Relaxed point defects in La3Nb2N6 (I4/mmm)

Each is one defect in a periodic cell, named by the atoms that it adds and removes. Nearby atoms may have rearranged, and its site needn't be the most stable one. Unless it was free, the lattice is the bulk crystal's, which may come from another functional.

One interstitial He atom (HeLa6N12Nb4), relaxed in LDA with the lattice free:
23
Lattice="4.0463 4.0459 0 4.047 -4.0466 0 -10.1174 10.1166 -9.8682" pbc="T T T"
La -6.064 6.072 -9.824
La -6.074 10.109 -9.824
N -4.045 6.067 -8.154
N -6.069 8.091 -8.225
N -4.046 10.114 -8.162
N -2.022 8.09 -8.095
Nb -4.042 8.091 -7.832
Nb -0.003 8.089 -7.832
La -2.022 5.949 -6.296
La -6.068 6.185 -6.296
N -3.821 4.042 -5.925
N -0.223 4.046 -5.925
He 2.025 4.044 -4.886
N -2.022 2.248 -3.855
N -2.022 5.84 -3.855
La 0.12 -0.002 -3.483
La -0.117 4.043 -3.483
Nb 2.025 2.024 -1.948
Nb 6.071 2.017 -1.948
N 2.025 4.044 -1.687
N 2.025 -0.003 -1.554
N 0.002 2.021 -1.625
N 4.048 2.02 -1.619
